Relaxed structures from a DFT study of As on Ga's site at the prismatic stacking fault on (11-20) in GaN (P63mc)

They can include metastable forms and reference structures, such as a clean host or a free molecule. Learned potentials proposed many of the starting structures, and made any amorphous part.

A guest at one site (AsGa119N120), relaxed in r2SCAN:
240
Lattice="10.3685 0 0 0 11.0286 0 -2.5921 0 24.0629" pbc="T T T"
Ga -0.004 0.919 0.732
N 3.228 0.919 0.731
Ga 5.181 0.918 0.732
N 8.412 0.919 0.732
N 0.635 4.596 0.732
Ga 2.588 4.596 0.733
N 5.82 4.595 0.735
Ga 7.773 4.596 0.733
Ga -0.004 6.434 0.732
N 3.228 6.433 0.733
Ga 5.181 6.433 0.736
N 8.412 6.433 0.733
N 0.636 10.11 0.733
Ga 2.589 10.11 0.732
N 5.82 10.109 0.733
Ga 7.773 10.11 0.733
N 0.635 1.838 2.323
Ga 2.588 1.838 2.323
N 5.819 1.837 2.323
Ga 7.773 1.838 2.323
Ga -0.004 3.675 2.322
N 3.227 3.675 2.322
Ga 5.18 3.674 2.324
N 8.412 3.676 2.323
N 0.635 7.353 2.323
Ga 2.588 7.353 2.323
N 5.82 7.352 2.326
Ga 7.773 7.353 2.324
Ga -0.003 9.19 2.323
N 3.228 9.191 2.323
Ga 5.181 9.19 2.324
N 8.412 9.191 2.324
Ga -0.004 0.917 3.914
N 3.227 0.919 3.914
Ga 5.18 0.916 3.914
N 8.412 0.92 3.914
N 0.635 4.594 3.913
Ga 2.588 4.595 3.911
N 5.819 4.593 3.914
Ga 7.772 4.596 3.913
Ga -0.004 6.432 3.913
N 3.227 6.433 3.912
Ga 5.18 6.431 3.915
N 8.412 6.434 3.914
N 0.635 10.108 3.915
Ga 2.589 10.11 3.914
N 5.82 10.107 3.915
Ga 7.773 10.11 3.915
N 0.635 1.835 5.507
Ga 2.589 1.838 5.506
N 5.819 1.833 5.507
Ga 7.772 1.84 5.505
Ga -0.004 3.673 5.503
N 3.227 3.676 5.501
Ga 5.18 3.672 5.504
N 8.411 3.678 5.505
N 0.635 7.35 5.504
N 5.82 7.348 5.506
Ga 2.588 7.354 5.502
Ga 7.773 7.355 5.505
Ga -0.003 9.187 5.506
N 3.228 9.191 5.506
Ga 5.181 9.186 5.506
N 8.412 9.193 5.507
Ga -0.007 0.906 7.091
N 3.227 0.92 7.097
Ga 5.178 0.903 7.092
N 8.411 0.926 7.096
N 0.634 4.588 7.093
Ga 2.584 4.605 7.083
N 5.818 4.587 7.094
Ga 7.769 4.607 7.089
Ga -0.007 6.423 7.088
N 3.227 6.439 7.089
Ga 5.177 6.421 7.091
N 8.411 6.442 7.096
N 0.636 10.101 7.097
Ga 2.587 10.116 7.093
N 5.82 10.098 7.097
Ga 7.771 10.12 7.093
N 0.644 1.832 8.677
Ga 2.588 1.848 8.691
N 5.828 1.828 8.678
Ga 7.771 1.857 8.691
Ga -0.008 3.656 8.686
N 3.237 3.667 8.658
Ga 5.181 3.652 8.686
N 8.419 3.68 8.674
N 5.83 7.346 8.679
N 0.647 7.351 8.673
Ga 2.592 7.366 8.687
Ga 7.774 7.371 8.692
Ga 0.002 9.176 8.696
N 3.241 9.193 8.683
Ga 5.186 9.171 8.696
N 8.426 9.196 8.68
Ga 0.002 0.938 10.242
Ga 5.186 0.934 10.244
N 8.428 0.983 10.247
N 0.648 4.538 10.237
N 5.837 4.527 10.239
Ga 2.59 4.554 10.217
Ga 7.775 4.579 10.237
Ga 5.191 6.436 10.239
Ga -0.001 6.451 10.229
N 3.249 6.461 10.22
N 8.428 6.487 10.242
N 0.663 10.062 10.248
Ga 2.606 10.095 10.247
N 5.844 10.06 10.246
Ga 7.788 10.097 10.242
N 3.244 0.98 10.256
Ga 2.59 0.928 12.105
Ga 7.77 0.936 12.093
N 0.654 0.993 12.096
N 5.822 0.979 12.099
N 3.243 4.488 12.054
N 8.42 4.535 12.087
Ga -0.011 4.598 12.083
Ga 5.183 4.567 12.087
Ga 2.588 6.4 12.052
Ga 7.779 6.447 12.094
N 0.648 6.495 12.074
N 5.841 6.47 12.088
Ga 0.024 10.103 12.098
N 3.253 10.056 12.101
Ga 5.201 10.089 12.099
N 8.455 10.067 12.085
Ga -0.038 1.907 13.612
Ga 2.568 3.708 13.643
Ga 7.757 3.67 13.646
N 3.242 7.249 13.589
Ga 0.018 7.378 13.64
Ga 5.178 7.37 13.637
Ga 2.631 9.088 13.628
N 5.898 9.171 13.614
Ga 7.816 9.166 13.629
Ga 5.184 1.849 13.665
N 8.397 1.842 13.656
N 3.202 1.877 13.696
N 0.63 3.714 13.654
N 5.813 3.676 13.666
N 8.445 7.34 13.654
N 0.674 9.209 13.66
N 5.802 0.893 15.247
Ga 7.767 0.904 15.248
N 0.585 1.029 15.24
Ga -0.017 4.634 15.247
N 3.222 4.597 15.241
Ga 5.172 4.62 15.247
N 8.402 4.595 15.242
Ga 2.609 6.443 15.244
N 5.823 6.448 15.242
Ga 7.772 6.436 15.247
N 0.651 6.457 15.24
N 3.461 9.542 15.231
Ga 5.244 10.024 15.245
Ga 0.021 10.134 15.246
N 8.44 10.108 15.242
As 2.562 0.88 15.277
Ga 5.189 1.842 16.827
N 8.388 1.846 16.839
N 3.199 1.911 16.829
N 0.62 3.715 16.842
Ga 2.568 3.745 16.847
N 5.807 3.682 16.832
Ga 7.759 3.689 16.836
N 8.437 7.344 16.836
Ga 0.019 7.363 16.836
Ga 5.176 7.358 16.839
Ga 2.63 9.11 16.836
N 0.663 9.21 16.831
Ga 7.815 9.184 16.849
Ga -0.038 1.893 16.865
N 3.23 7.256 16.897
N 5.888 9.172 16.874
N 0.635 0.938 18.42
Ga 2.583 0.912 18.429
N 5.808 0.925 18.424
Ga 7.766 0.919 18.432
N -1.966 4.596 18.432
Ga -0.017 4.615 18.444
Ga 5.179 4.598 18.436
N 0.632 6.444 18.443
N 5.827 6.429 18.434
Ga 7.775 6.44 18.429
N -1.935 10.12 18.438
Ga 0.014 10.119 18.426
N 3.236 10.108 18.413
Ga 5.194 10.104 18.422
N 3.228 4.58 18.462
Ga 2.585 6.407 18.474
N -1.96 1.84 20.021
Ga -0.008 1.843 20.025
N 3.224 1.827 20.017
Ga 5.178 1.837 20.022
N 0.63 3.679 20.024
Ga 2.583 3.663 20.035
N 5.817 3.673 20.024
Ga 7.768 3.678 20.024
N -1.955 7.358 20.024
Ga -0.003 7.364 20.027
N 3.233 7.356 20.04
Ga 5.187 7.353 20.021
N 0.645 9.2 20.02
Ga 2.598 9.193 20.017
N 5.824 9.194 20.025
Ga 7.777 9.195 20.021
N 0.635 0.922 21.612
Ga 2.588 0.914 21.615
N 5.819 0.919 21.612
Ga 7.772 0.92 21.614
N -1.958 4.598 21.614
Ga -0.005 4.6 21.617
N 3.226 4.593 21.618
Ga 5.179 4.596 21.614
N 0.636 6.437 21.616
Ga 2.59 6.434 21.623
N 5.82 6.433 21.615
Ga 7.773 6.436 21.613
N -1.954 10.112 21.615
Ga -0.002 10.112 21.612
N 3.23 10.109 21.614
Ga 5.183 10.109 21.614
N -1.957 1.84 23.204
Ga -0.004 1.84 23.205
N 3.227 1.838 23.203
Ga 5.181 1.838 23.204
N 0.635 3.677 23.205
Ga 2.588 3.675 23.208
N 5.819 3.676 23.205
Ga 7.772 3.678 23.204
N -1.956 7.354 23.205
Ga -0.004 7.354 23.206
N 3.229 7.352 23.212
Ga 5.182 7.353 23.205
N 0.636 9.192 23.204
Ga 2.59 9.189 23.205
N 5.821 9.191 23.206
Ga 7.774 9.191 23.205

A guest at one site (AsGa119N120), relaxed in r2SCAN:
240
Lattice="10.3685 0 0 0 11.0286 0 -2.5921 0 24.0629" pbc="T T T"
Ga -0.011 0.911 0.738
N 3.221 0.91 0.735
Ga 5.174 0.91 0.744
N 8.405 0.911 0.735
N 0.629 4.588 0.733
Ga 2.582 4.588 0.738
N 5.813 4.587 0.735
Ga 7.766 4.588 0.738
Ga -0.011 6.425 0.736
N 3.221 6.424 0.732
Ga 5.174 6.424 0.738
N 8.405 6.425 0.733
N 0.628 10.102 0.733
Ga 2.581 10.102 0.737
N 5.814 10.102 0.737
Ga 7.766 10.102 0.738
N 0.632 1.833 2.323
Ga 2.585 1.834 2.324
N 5.818 1.833 2.326
Ga 7.77 1.833 2.328
Ga -0.006 3.67 2.328
N 3.225 3.671 2.325
Ga 5.178 3.669 2.33
N 8.409 3.67 2.326
N 0.633 7.347 2.322
Ga 2.585 7.347 2.323
N 5.818 7.346 2.323
Ga 7.77 7.347 2.326
Ga -0.007 9.184 2.327
N 3.225 9.183 2.322
Ga 5.178 9.183 2.329
N 8.409 9.184 2.325
Ga -0.003 0.914 3.916
N 3.23 0.915 3.905
Ga 5.183 0.913 3.918
N 8.414 0.915 3.914
N 0.637 4.591 3.915
Ga 2.59 4.594 3.917
N 5.821 4.59 3.916
Ga 7.774 4.592 3.919
Ga -0.003 6.428 3.915
N 3.229 6.43 3.907
Ga 5.182 6.427 3.916
N 8.413 6.43 3.914
N 0.637 10.105 3.912
Ga 2.59 10.107 3.912
N 5.822 10.104 3.913
Ga 7.774 10.106 3.917
N 0.641 1.835 5.502
Ga 2.594 1.843 5.492
N 5.828 1.834 5.503
Ga 7.78 1.839 5.508
Ga 0.002 3.671 5.51
N 3.233 3.678 5.506
Ga 5.187 3.67 5.511
N 8.418 3.677 5.51
N 0.64 7.348 5.502
N 5.825 7.347 5.503
Ga 2.593 7.353 5.497
Ga 7.777 7.352 5.506
Ga 0.002 9.186 5.507
N 3.233 9.191 5.498
Ga 5.186 9.185 5.506
N 8.418 9.19 5.506
Ga 0.004 0.912 7.092
N 3.241 0.936 7.067
Ga 5.19 0.911 7.091
N 8.423 0.928 7.096
N 0.644 4.584 7.099
Ga 2.595 4.602 7.098
N 5.828 4.581 7.101
Ga 7.779 4.602 7.099
Ga -0.001 6.417 7.087
N 3.236 6.432 7.076
Ga 5.187 6.415 7.089
N 8.419 6.436 7.092
N 0.645 10.107 7.093
Ga 2.597 10.132 7.08
N 5.83 10.105 7.09
Ga 7.78 10.123 7.092
N 3.251 9.189 8.643
N 0.665 1.838 8.678
N 5.852 1.837 8.676
Ga 2.612 1.858 8.669
Ga 7.795 1.856 8.698
Ga 0.017 3.663 8.707
N 3.249 3.693 8.699
Ga 5.194 3.66 8.709
N 8.437 3.683 8.69
N 0.651 7.35 8.664
N 5.844 7.345 8.664
Ga 2.595 7.382 8.651
Ga 7.783 7.371 8.686
Ga 0.008 9.173 8.687
Ga 5.192 9.165 8.68
N 8.435 9.193 8.672
N 3.278 0.895 10.144
Ga 0.034 0.917 10.233
Ga 5.217 0.916 10.231
N 8.468 0.956 10.234
N 0.678 4.562 10.249
Ga 7.788 4.59 10.249
Ga 0.009 6.463 10.235
Ga 5.196 6.473 10.242
N 8.437 6.498 10.243
N 3.257 6.562 10.215
N 0.677 10.036 10.247
N 5.855 10.025 10.238
Ga 2.621 10.063 10.223
Ga 7.793 10.081 10.242
Ga 2.624 4.642 10.255
N 5.844 4.556 10.257
Ga 2.63 0.981 11.979
N 5.938 0.937 12.057
Ga 7.848 0.918 12.087
N 0.679 0.956 12.097
Ga 0.035 4.604 12.095
Ga 5.177 4.608 12.106
N 8.464 4.557 12.092
N 3.248 4.752 12.102
N 0.653 6.533 12.086
N 5.854 6.527 12.088
Ga 7.789 6.463 12.093
Ga 2.6 6.571 12.072
N 8.459 10.03 12.092
Ga 0.028 10.083 12.095
N 3.263 10.069 12.096
Ga 5.208 10.1 12.091
N 3.482 2.166 13.047
Ga 5.238 1.909 13.525
Ga 0.038 1.854 13.642
Ga 2.624 3.717 13.563
Ga 7.816 3.673 13.64
Ga 5.182 7.383 13.647
Ga 7.769 9.174 13.644
N 8.462 1.831 13.67
N 0.669 3.681 13.662
N 5.896 3.732 13.656
Ga -0.005 7.376 13.653
N 3.236 7.406 13.692
N 8.421 7.351 13.674
N 0.646 9.205 13.686
Ga 2.584 9.216 13.652
N 5.821 9.21 13.678
As 2.581 0.948 15.238
Ga 7.753 0.916 15.237
N 5.786 0.958 15.207
Ga 0.002 4.598 15.248
N 3.227 4.571 15.242
Ga 5.182 4.6 15.235
N 0.634 6.435 15.249
Ga 2.586 6.418 15.242
N 5.81 6.443 15.248
Ga 7.762 6.416 15.248
N 0.625 0.883 15.327
N 8.424 4.587 15.259
Ga -0.039 10.079 15.277
N 3.179 10.129 15.332
Ga 5.177 10.146 15.251
N 8.387 10.102 15.254
Ga 5.176 1.831 16.827
N 8.384 1.827 16.844
N 0.623 3.661 16.844
Ga 2.571 3.671 16.83
N 5.798 3.669 16.836
Ga 7.757 3.671 16.835
Ga -0.023 7.329 16.845
N 3.213 7.331 16.848
Ga 5.167 7.349 16.836
N 8.393 7.343 16.842
N 5.791 9.198 16.837
Ga 7.748 9.18 16.842
Ga -0.04 1.837 16.89
N 3.179 1.777 16.903
N 0.607 9.169 16.863
Ga 2.552 9.152 16.895
N 5.791 0.912 18.427
Ga 7.746 0.907 18.438
N -1.975 4.583 18.433
Ga -0.022 4.583 18.438
N 3.211 4.566 18.431
Ga 5.166 4.586 18.43
N 0.62 6.416 18.437
Ga 2.574 6.408 18.437
N 5.802 6.426 18.43
Ga 7.755 6.422 18.433
N -1.986 10.098 18.437
Ga 5.158 10.099 18.44
N 0.604 0.9 18.462
Ga 2.548 0.877 18.501
Ga -0.037 10.091 18.451
N 3.204 10.083 18.464
N -1.981 1.827 20.027
Ga -0.03 1.827 20.047
Ga 5.163 1.829 20.028
N 0.617 3.661 20.028
Ga 2.57 3.66 20.031
N 5.801 3.667 20.022
Ga 7.754 3.667 20.026
N -1.974 7.34 20.024
Ga -0.021 7.336 20.029
N 3.211 7.329 20.028
Ga 5.165 7.339 20.026
N 0.616 9.173 20.034
N 5.8 9.179 20.027
Ga 7.752 9.177 20.031
N 3.211 1.824 20.051
Ga 2.569 9.163 20.051
N 0.62 0.905 21.626
Ga 2.573 0.904 21.639
N 5.804 0.908 21.616
Ga 7.755 0.908 21.621
N -1.971 4.585 21.615
Ga -0.018 4.584 21.621
N 3.214 4.581 21.617
Ga 5.167 4.585 21.618
N 0.622 6.42 21.618
Ga 2.574 6.416 21.623
N 5.806 6.422 21.616
Ga 7.759 6.422 21.618
N -1.973 10.099 21.617
Ga -0.021 10.096 21.625
N 3.213 10.096 21.627
Ga 5.166 10.098 21.621
N -1.969 1.83 23.207
Ga -0.016 1.829 23.215
N 3.218 1.829 23.217
Ga 5.17 1.829 23.211
N 0.625 3.665 23.208
Ga 2.578 3.665 23.213
N 5.809 3.667 23.206
Ga 7.762 3.667 23.21
N -1.967 7.343 23.205
Ga -0.015 7.342 23.209
N 3.217 7.341 23.207
Ga 5.17 7.342 23.209
N 0.625 9.178 23.21
Ga 2.577 9.177 23.218
N 5.809 9.18 23.208
Ga 7.762 9.18 23.211

A guest at one site (AsGa119N120), relaxed in r2SCAN:
240
Lattice="10.3685 0 0 0 11.0286 0 -2.5921 0 24.0629" pbc="T T T"
Ga -0.005 0.923 0.735
N 3.227 0.923 0.734
Ga 5.18 0.92 0.735
N 8.411 0.922 0.736
N 0.633 4.6 0.734
Ga 2.586 4.6 0.735
N 5.817 4.597 0.732
Ga 7.771 4.598 0.734
Ga -0.007 6.437 0.735
N 3.225 6.437 0.736
Ga 5.178 6.435 0.739
N 8.409 6.436 0.736
N 0.634 10.114 0.736
Ga 2.587 10.114 0.737
N 5.819 10.112 0.743
Ga 7.772 10.113 0.736
N 0.634 1.842 2.326
Ga 2.587 1.842 2.325
N 5.818 1.841 2.326
Ga 7.771 1.841 2.326
Ga -0.006 3.679 2.325
N 3.226 3.68 2.325
Ga 5.179 3.678 2.325
N 8.41 3.679 2.325
N 0.633 7.356 2.327
Ga 2.586 7.356 2.327
N 5.818 7.354 2.329
Ga 7.771 7.356 2.327
Ga -0.006 9.193 2.326
N 3.226 9.194 2.327
Ga 5.179 9.192 2.33
N 8.41 9.193 2.327
Ga -0.006 0.921 3.916
N 3.226 0.923 3.915
Ga 5.179 0.92 3.916
N 8.41 0.923 3.916
N 0.633 4.597 3.916
Ga 2.586 4.599 3.916
N 5.817 4.596 3.916
Ga 7.771 4.599 3.916
Ga -0.006 6.435 3.917
N 3.225 6.437 3.917
Ga 5.178 6.434 3.918
N 8.409 6.437 3.917
N 0.633 10.112 3.917
Ga 2.586 10.114 3.917
N 5.818 10.111 3.919
Ga 7.771 10.114 3.917
N 0.634 1.838 5.508
Ga 2.587 1.843 5.507
N 5.818 1.838 5.508
Ga 7.771 1.844 5.507
Ga -0.006 3.676 5.507
N 3.225 3.681 5.508
Ga 5.179 3.675 5.507
N 8.409 3.682 5.509
N 0.633 7.352 5.509
Ga 2.586 7.358 5.508
N 5.817 7.351 5.51
Ga 7.771 7.358 5.508
Ga -0.006 9.19 5.508
N 3.226 9.195 5.508
Ga 5.179 9.189 5.509
N 8.41 9.196 5.509
Ga -0.008 0.909 7.092
N 3.226 0.927 7.096
Ga 5.177 0.908 7.093
N 8.41 0.929 7.098
N 0.632 4.591 7.098
Ga 2.583 4.61 7.092
N 5.817 4.59 7.098
Ga 7.767 4.61 7.093
Ga -0.009 6.426 7.094
N 3.224 6.443 7.099
Ga 5.175 6.424 7.095
N 8.409 6.445 7.1
N 0.634 10.104 7.098
Ga 2.584 10.121 7.092
N 5.818 10.102 7.099
Ga 7.768 10.123 7.095
N 0.645 1.838 8.675
N 5.83 1.835 8.676
Ga 2.589 1.858 8.69
Ga 7.773 1.859 8.693
Ga -0.006 3.66 8.692
N 3.236 3.681 8.676
Ga 5.18 3.657 8.693
N 8.419 3.685 8.679
N 5.826 7.348 8.683
N 0.643 7.351 8.681
Ga 2.587 7.369 8.696
Ga 7.77 7.374 8.696
Ga -0.004 9.176 8.695
N 3.236 9.194 8.678
Ga 5.181 9.174 8.696
N 8.421 9.198 8.681
Ga 0.007 0.944 10.241
Ga 5.19 0.937 10.24
N 3.249 0.983 10.242
N 8.434 0.982 10.245
N 0.649 4.537 10.248
N 5.833 4.535 10.249
Ga 2.591 4.569 10.241
Ga 7.775 4.581 10.242
Ga -0.002 6.449 10.24
Ga 5.184 6.444 10.243
N 3.241 6.476 10.245
N 8.425 6.49 10.247
N 0.654 10.064 10.243
Ga 2.597 10.104 10.234
N 5.841 10.058 10.244
Ga 7.781 10.102 10.242
Ga 2.606 0.937 12.095
Ga 7.783 0.943 12.094
N 0.664 0.99 12.088
N 5.841 0.985 12.085
N 3.238 4.524 12.099
N 8.422 4.541 12.093
Ga -0.005 4.583 12.093
Ga 5.181 4.578 12.098
Ga 2.584 6.429 12.087
Ga 7.772 6.45 12.094
N 0.643 6.49 12.089
N 5.832 6.484 12.091
Ga 0.002 10.11 12.09
N 3.252 10.054 12.072
Ga 5.195 10.098 12.095
N 8.431 10.064 12.091
N 8.441 1.848 13.65
Ga 0.013 1.866 13.646
Ga 2.579 3.646 13.65
Ga 7.763 3.66 13.644
N 3.235 7.325 13.631
Ga -0.019 7.391 13.629
Ga 5.177 7.373 13.639
Ga 2.584 9.141 13.597
N 0.641 9.205 13.643
Ga 7.774 9.182 13.644
N 3.245 1.83 13.671
Ga 5.194 1.85 13.652
N 0.641 3.7 13.669
N 5.813 3.687 13.67
N 8.41 7.352 13.656
N 5.834 9.191 13.653
Ga 2.623 0.824 15.236
N 0.66 0.945 15.244
N 5.889 0.908 15.202
Ga 7.813 0.906 15.234
N 8.385 4.601 15.239
Ga -0.043 4.662 15.218
N 5.801 6.444 15.247
Ga 7.752 6.439 15.248
N 0.617 6.48 15.235
Ga 2.561 6.488 15.243
N 3.228 10.003 15.174
Ga 0.014 10.13 15.245
Ga 5.17 10.127 15.244
N 8.436 10.098 15.241
N 3.188 4.647 15.271
Ga 5.181 4.607 15.263
N 3.463 1.267 16.829
Ga 5.246 1.749 16.834
N 8.44 1.847 16.834
Ga 0.025 1.858 16.835
As 2.569 3.655 16.846
N 5.799 3.651 16.837
Ga 7.767 3.674 16.836
N 0.589 3.786 16.833
Ga -0.017 7.387 16.836
N 3.221 7.362 16.836
Ga 5.173 7.372 16.837
N 8.4 7.36 16.835
N 0.651 9.212 16.835
Ga 2.612 9.212 16.835
N 5.822 9.204 16.835
Ga 7.774 9.205 16.836
Ga 2.628 0.841 18.433
N 0.661 0.94 18.426
Ga 7.814 0.918 18.442
N -1.981 4.608 18.433
Ga 5.186 4.6 18.418
N 3.194 4.668 18.414
N 5.805 6.44 18.427
N 0.618 6.474 18.437
Ga 2.565 6.504 18.44
Ga 7.757 6.45 18.43
N -1.933 10.107 18.431
Ga 0.017 10.121 18.431
Ga 5.174 10.117 18.433
N 5.888 0.903 18.469
Ga -0.039 4.652 18.458
N 3.229 10.016 18.495
Ga 0.012 1.85 20.02
N 3.234 1.839 20.008
Ga 5.192 1.835 20.015
N -1.937 1.853 20.031
N 0.633 3.697 20.013
Ga 2.581 3.671 20.018
N 5.806 3.684 20.015
Ga 7.764 3.68 20.025
N -1.968 7.357 20.026
Ga -0.019 7.374 20.037
Ga 5.177 7.357 20.029
N 0.63 9.202 20.037
N 5.825 9.188 20.028
Ga 7.773 9.201 20.023
N 3.226 7.338 20.055
Ga 2.583 9.165 20.068
N 0.643 0.931 21.614
Ga 2.596 0.924 21.611
N 5.822 0.925 21.618
Ga 7.775 0.927 21.614
N -1.963 4.6 21.614
Ga -0.01 4.602 21.618
N 3.222 4.586 21.607
Ga 5.176 4.597 21.614
N 0.627 6.439 21.618
Ga 2.581 6.422 21.628
N 5.815 6.433 21.618
Ga 7.766 6.438 21.617
N -1.957 10.118 21.618
Ga -0.005 10.123 21.621
N 3.231 10.115 21.634
Ga 5.185 10.112 21.614
N -1.956 1.844 23.208
Ga -0.004 1.843 23.206
N 3.228 1.84 23.208
Ga 5.181 1.84 23.207
N 0.633 3.682 23.205
Ga 2.587 3.673 23.206
N 5.817 3.679 23.205
Ga 7.77 3.68 23.207
N -1.96 7.358 23.207
Ga -0.007 7.359 23.21
N 3.224 7.352 23.212
Ga 5.177 7.356 23.208
N 0.634 9.196 23.21
Ga 2.588 9.194 23.217
N 5.818 9.192 23.209
Ga 7.771 9.196 23.207

A guest at one site (AsGa119N120), relaxed in r2SCAN:
240
Lattice="10.3685 0 0 0 11.0286 0 -2.5921 0 24.0629" pbc="T T T"
Ga 0.004 0.922 0.729
N 3.236 0.922 0.732
Ga 5.19 0.922 0.739
N 8.42 0.923 0.735
N 0.644 4.601 0.738
Ga 2.594 4.602 0.737
Ga 7.783 4.601 0.74
Ga 0.006 6.438 0.729
N 3.237 6.439 0.732
Ga 5.192 6.443 0.741
N 8.422 6.44 0.735
N 0.644 10.113 0.732
Ga 2.597 10.113 0.73
N 5.828 10.116 0.742
Ga 7.781 10.115 0.732
N 5.832 4.608 0.782
N 0.64 1.839 2.324
Ga 2.593 1.84 2.322
N 5.824 1.84 2.334
Ga 7.777 1.841 2.324
Ga 0.001 3.677 2.322
N 3.231 3.677 2.328
Ga 5.185 3.678 2.347
N 8.418 3.677 2.331
N 0.641 7.354 2.325
Ga 2.594 7.355 2.321
N 5.825 7.358 2.336
Ga 7.778 7.356 2.323
Ga 0.001 9.191 2.319
N 3.232 9.192 2.322
Ga 5.186 9.193 2.326
N 8.417 9.193 2.324
Ga -0.003 0.916 3.91
N 3.228 0.918 3.913
Ga 5.181 0.915 3.916
N 8.413 0.918 3.916
N 0.636 4.593 3.916
Ga 2.588 4.596 3.914
N 5.822 4.595 3.934
Ga 7.774 4.596 3.917
Ga -0.003 6.431 3.91
N 3.229 6.433 3.914
Ga 5.182 6.432 3.918
N 8.413 6.433 3.916
N 0.636 10.107 3.914
Ga 2.589 10.109 3.91
N 5.821 10.108 3.92
Ga 7.774 10.11 3.912
N 0.632 1.831 5.506
Ga 2.585 1.836 5.501
N 5.817 1.831 5.512
Ga 7.77 1.837 5.504
Ga -0.007 3.668 5.501
N 3.225 3.673 5.506
Ga 5.178 3.668 5.512
N 8.409 3.674 5.509
N 0.633 7.346 5.506
N 5.817 7.347 5.513
Ga 2.586 7.351 5.502
Ga 7.77 7.352 5.504
Ga -0.006 9.183 5.5
N 3.225 9.188 5.503
Ga 5.178 9.183 5.504
N 8.409 9.189 5.506
Ga -0.013 0.9 7.085
N 3.221 0.919 7.093
Ga 5.171 0.9 7.09
N 8.405 0.92 7.096
N 0.628 4.58 7.094
Ga 2.578 4.598 7.085
N 5.813 4.581 7.104
Ga 7.763 4.6 7.089
Ga -0.013 6.414 7.085
N 3.221 6.432 7.094
Ga 5.171 6.414 7.091
N 8.405 6.434 7.096
N 0.629 10.095 7.093
Ga 2.579 10.114 7.084
N 5.813 10.095 7.098
Ga 7.764 10.115 7.087
N 0.635 1.823 8.675
Ga 2.579 1.844 8.686
N 5.82 1.824 8.679
Ga 7.763 1.847 8.689
Ga -0.015 3.647 8.682
Ga 5.171 3.647 8.691
N 3.228 3.668 8.67
N 8.411 3.671 8.676
N 0.636 7.339 8.673
N 5.82 7.338 8.68
Ga 2.58 7.36 8.685
Ga 7.764 7.362 8.689
Ga -0.013 9.161 8.682
N 3.23 9.181 8.667
Ga 5.173 9.161 8.687
N 8.412 9.185 8.674
Ga -0.01 0.917 10.231
Ga 5.176 0.917 10.235
N 3.234 0.952 10.233
N 8.417 0.962 10.241
N 0.64 4.532 10.231
N 5.824 4.53 10.245
Ga 2.582 4.573 10.222
Ga 7.764 4.573 10.233
Ga -0.009 6.441 10.232
Ga 5.174 6.439 10.239
N 3.232 6.482 10.242
N 8.417 6.481 10.244
N 0.642 10.037 10.238
N 5.828 10.039 10.242
Ga 2.584 10.071 10.227
Ga 7.769 10.081 10.234
Ga 2.578 0.901 12.07
Ga 7.762 0.917 12.086
N 0.637 0.954 12.08
N 5.821 0.959 12.086
N 3.232 4.517 12.065
N 8.407 4.526 12.084
Ga -0.022 4.565 12.068
Ga 5.172 4.569 12.09
Ga 2.579 6.425 12.089
Ga 7.763 6.437 12.09
N 0.637 6.471 12.084
N 5.821 6.477 12.091
N 3.232 10.021 12.078
N 8.416 10.038 12.085
Ga -0.011 10.075 12.084
Ga 5.174 10.076 12.087
Ga -0.033 1.834 13.624
N 3.217 1.803 13.627
Ga 5.161 1.841 13.633
N 8.396 1.821 13.649
Ga 2.552 3.612 13.579
Ga 7.747 3.644 13.634
N 0.616 3.659 13.625
Ga -0.018 7.354 13.635
Ga 5.168 7.356 13.645
Ga 2.577 9.137 13.631
N 0.632 9.173 13.647
Ga 7.759 9.159 13.638
N 5.802 3.668 13.66
N 3.223 7.31 13.661
N 8.406 7.334 13.654
N 5.815 9.182 13.655
N 0.61 0.899 15.214
Ga 2.552 0.853 15.184
N 5.797 0.924 15.235
Ga 7.748 0.895 15.237
N 3.183 4.524 15.189
Ga -0.048 4.601 15.19
N 8.379 4.579 15.228
N 0.625 6.421 15.233
N 5.797 6.428 15.243
Ga 7.754 6.419 15.247
Ga -0.024 10.092 15.234
N 3.217 10.068 15.221
Ga 5.167 10.11 15.243
N 8.395 10.091 15.232
Ga 5.175 4.591 15.256
Ga 2.57 6.413 15.26
N 3.194 1.805 16.747
N 0.591 3.632 16.746
Ga -0.039 1.791 16.807
Ga 5.186 1.849 16.829
N 8.385 1.825 16.822
As 2.575 3.671 16.85
Ga 7.764 3.674 16.84
Ga 0.008 7.347 16.833
N 3.23 7.339 16.84
Ga 5.188 7.352 16.847
N 8.427 7.35 16.816
N 0.635 9.189 16.826
Ga 2.589 9.183 16.836
N 5.814 9.198 16.828
Ga 7.769 9.183 16.833
N 5.796 3.694 16.861
N 0.637 0.927 18.408
Ga 2.585 0.937 18.429
N 5.81 0.931 18.42
Ga 7.768 0.918 18.431
N -1.925 4.592 18.417
Ga 0.028 4.596 18.421
N 0.661 6.434 18.421
Ga 7.817 6.45 18.43
N 5.89 6.487 18.428
N -1.956 10.11 18.418
Ga -0.003 10.111 18.423
N 3.228 10.137 18.413
Ga 5.184 10.116 18.43
Ga 5.244 4.651 18.513
Ga 2.627 6.492 18.506
N 3.455 4.884 18.903
N -1.931 1.83 20.012
Ga 0.019 1.846 20.015
N 3.24 1.865 20.011
Ga 5.199 1.857 20.025
N 0.666 3.683 20.011
Ga 7.82 3.674 20.034
N -1.924 7.363 20.023
Ga 0.026 7.362 20.025
Ga 5.184 7.366 20.023
N 0.64 9.213 20.015
N 5.834 9.211 20.021
Ga 7.784 9.195 20.022
Ga 2.594 9.26 20.044
Ga 2.634 3.729 20.101
N 5.893 3.664 20.06
N 3.238 7.471 20.078
N 0.65 0.933 21.609
N 5.832 0.931 21.615
Ga 7.784 0.927 21.611
Ga 2.604 0.957 21.623
N -1.921 4.605 21.618
Ga 0.029 4.606 21.616
Ga 5.187 4.604 21.619
N 0.665 6.443 21.611
N 5.837 6.443 21.611
Ga 7.79 6.438 21.609
Ga 2.626 6.451 21.622
N -1.946 10.118 21.612
Ga 0.005 10.124 21.613
Ga 5.193 10.125 21.615
N 3.241 10.159 21.634
N 3.241 4.608 21.732
N -1.946 1.843 23.203
Ga 0.006 1.846 23.205
N 3.241 1.853 23.224
Ga 5.195 1.852 23.208
N 0.643 3.68 23.215
N 5.839 3.686 23.217
Ga 7.787 3.685 23.204
N -1.942 7.358 23.203
Ga 0.013 7.358 23.2
N 3.243 7.373 23.224
Ga 5.193 7.36 23.204
N 0.647 9.2 23.2
Ga 2.602 9.207 23.207
N 5.831 9.199 23.204
Ga 7.784 9.195 23.202
Ga 2.596 3.686 23.268
